Relaxed structures from a DFT study of vanadium (V, which isn't a vacancy) on Al's site in Al7BN8 (Cm)

They can include metastable forms and reference structures, such as a clean host or a free molecule. Learned potentials proposed many of the starting structures, and made any amorphous part.

A periodic cell (Al41B6N48V, charge -4, net moment 2 μB), relaxed in DD-RSH-CAM:
96
Lattice="9.7657 0 0.0055 4.8829 -9.1373 0.0027 -0.0177 0 -10.5579" pbc="T T T"
Al 4.869 -3.063 -10.553
N 7.977 -3.09 -10.495
Al 9.848 -3.037 -10.527
Al 4.973 -0.032 -10.544
N 10.32 -7.604 -9.658
Al 12.246 -7.588 -9.709
Al 2.491 -4.6 -9.714
N 10.379 -4.573 -9.656
N 5.44 -7.637 -9.647
Al 7.41 -4.685 -9.576
N 5.489 -4.558 -9.644
N 5.479 -1.561 -9.617
Al 7.36 -1.591 -9.609
Al 2.472 -1.469 -9.627
N 10.352 -1.495 -9.622
V 7.541 -7.456 -9.538
Al 4.967 -7.595 -7.878
N 12.787 -7.493 -7.87
N 3.039 -4.692 -7.879
Al 4.969 -4.587 -7.865
Al 9.762 -4.58 -7.887
Al 9.786 -7.608 -7.845
N 7.911 -1.588 -7.769
N 3.023 -1.451 -7.776
Al 4.933 -1.505 -7.84
Al 9.826 -1.539 -7.839
N 7.875 -4.246 -7.704
N 7.922 -7.915 -7.587
Al 7.419 -6.094 -7.146
N 10.577 -6.084 -7.053
B 12.228 -6.088 -7.082
N 10.427 -9.13 -6.986
Al 12.263 -9.079 -6.958
N 5.547 -6.092 -6.99
Al 2.493 -3.105 -6.974
N 10.416 -3.068 -6.999
N 5.676 -3.017 -6.996
B 7.347 -2.985 -6.969
N 0.801 -0.024 -6.995
B 2.464 -0.039 -6.941
N 12.726 -6.092 -5.629
N 7.865 -2.986 -5.373
Al 9.767 -9.131 -5.265
Al 4.833 -6.093 -5.265
N 8.02 -6.078 -5.327
Al 9.905 -6.088 -5.282
Al 9.769 -3.058 -5.274
Al 4.986 -3.042 -5.252
N 2.981 -0.069 -5.343
Al 0.11 -0.003 -5.25
N 12.883 -9.079 -5.215
N 3.112 -3.108 -5.23
N 5.513 -7.606 -4.38
Al 7.389 -7.58 -4.417
N 10.393 -7.628 -4.369
N 5.505 -4.574 -4.382
Al 7.379 -4.589 -4.426
N 10.4 -4.552 -4.368
Al 12.322 -7.486 -4.278
Al 2.558 -4.698 -4.287
Al 2.483 -1.606 -4.336
N 10.362 -1.557 -4.343
N 5.487 -1.497 -4.343
Al 7.373 -1.452 -4.334
Al 4.873 -7.58 -2.613
Al 9.869 -7.608 -2.587
N 7.943 -7.489 -2.584
N 7.938 -4.674 -2.61
Al 4.869 -4.604 -2.612
Al 9.867 -4.576 -2.594
Al 4.932 -1.557 -2.563
Al 9.817 -1.498 -2.559
N 3.02 -1.596 -2.511
N 7.908 -1.469 -2.493
N 12.752 -7.969 -2.41
N 2.986 -4.22 -2.417
Al 12.34 -6.093 -1.908
N 5.727 -6.088 -1.764
B 7.368 -6.058 -1.79
N 5.527 -9.108 -1.728
Al 7.37 -9.086 -1.705
N 10.468 -6.091 -1.746
N 5.532 -3.079 -1.721
Al 7.375 -3.113 -1.685
B 2.461 -2.978 -1.691
N 10.556 -3.01 -1.712
B 7.34 -0.077 -1.69
N 5.681 -0.045 -1.724
N 7.913 -5.985 -0.366
N 12.892 -6.092 -0.068
N 2.985 -3.003 -0.088
N 7.852 -0.063 -0.085
Al 4.883 -9.12 0.003
Al 5.026 -6.105 -0.001
Al 9.764 -6.06 -0.034
N 3.138 -0.033 -0.002

A periodic cell (Al41B6N48V, charge -2, net moment 4 μB), relaxed in DD-RSH-CAM:
96
Lattice="9.7657 0 0.0055 4.8829 -9.1373 0.0027 -0.0177 0 -10.5579" pbc="T T T"
Al 4.881 -9.118 -10.544
Al 5.015 -6.11 -10.534
N 12.868 -6.09 -10.538
Al 4.868 -3.05 -10.55
N 8.004 -3.048 -10.526
Al 9.876 -3.046 -10.526
Al 4.994 -0.024 -10.544
N 5.385 -7.637 -9.633
N 10.311 -7.591 -9.628
Al 12.248 -7.582 -9.638
Al 2.481 -4.606 -9.649
Al 7.384 -4.608 -9.639
N 10.369 -4.589 -9.633
N 5.478 -4.547 -9.641
N 5.506 -1.558 -9.627
Al 7.378 -1.564 -9.64
Al 2.491 -1.47 -9.644
N 10.37 -1.501 -9.633
V 7.569 -7.476 -9.538
Al 4.972 -7.614 -7.87
Al 4.97 -4.593 -7.861
Al 9.8 -4.571 -7.861
Al 4.951 -1.522 -7.856
Al 9.848 -1.536 -7.851
Al 9.811 -7.651 -7.808
N 12.781 -7.483 -7.777
N 3.037 -4.72 -7.797
N 7.93 -1.619 -7.797
N 3.045 -1.452 -7.789
N 7.9 -4.335 -7.747
N 7.964 -7.897 -7.519
Al 7.401 -6.125 -7.065
Al 12.272 -9.135 -6.968
N 5.543 -6.1 -6.992
N 10.588 -6.095 -7.005
B 12.214 -6.104 -7.002
Al 2.498 -3.073 -6.986
N 10.425 -3.06 -6.993
N 5.698 -3.042 -7.007
B 7.348 -3.031 -6.998
N 0.817 -0.022 -6.985
N 5.561 -0.03 -6.972
B 2.478 -0.011 -6.921
N 12.751 -6.102 -5.392
N 7.86 -3.016 -5.4
Al 4.886 -6.099 -5.287
N 8.005 -6.079 -5.28
Al 9.876 -6.096 -5.262
N 3.124 -3.064 -5.254
Al 9.755 -3.054 -5.283
Al 5.001 -3.044 -5.262
N 2.973 -0.067 -5.307
Al 4.865 -0.017 -5.268
Al 0.129 -0.012 -5.248
N 8.016 -0.002 -5.239
N 5.497 -7.595 -4.362
Al 7.383 -7.586 -4.389
N 10.38 -7.644 -4.365
Al 12.26 -7.648 -4.36
Al 2.497 -4.554 -4.371
N 5.486 -4.59 -4.372
Al 7.367 -4.584 -4.42
N 10.387 -4.55 -4.368
Al 7.376 -1.49 -4.351
Al 2.48 -1.595 -4.332
N 10.363 -1.568 -4.341
N 5.496 -1.509 -4.343
Al 4.971 -7.622 -2.58
Al 9.834 -7.604 -2.584
N 7.928 -7.489 -2.568
Al 4.959 -4.553 -2.588
N 7.922 -4.63 -2.62
Al 9.832 -4.577 -2.595
Al 4.945 -1.537 -2.567
Al 9.839 -1.512 -2.562
N 12.813 -7.743 -2.52
N 3.044 -4.448 -2.53
N 3.027 -1.685 -2.516
N 7.922 -1.389 -2.507
N 5.697 -6.076 -1.765
B 7.361 -6.029 -1.769
Al 7.391 -9.122 -1.692
N 10.604 -9.136 -1.742
N 10.446 -6.09 -1.745
Al 12.277 -6.092 -1.705
Al 7.388 -3.052 -1.696
N 10.589 -3.052 -1.728
B 2.461 -3.043 -1.708
N 5.546 -3.045 -1.712
N 0.664 0.001 -1.721
B 7.343 -0.007 -1.714
N 7.912 -5.927 -0.375
N 2.984 -3.068 -0.124
N 7.856 -0.005 -0.129
Al 9.745 -6.064 -0.032
N 3.19 -0.104 -0.045
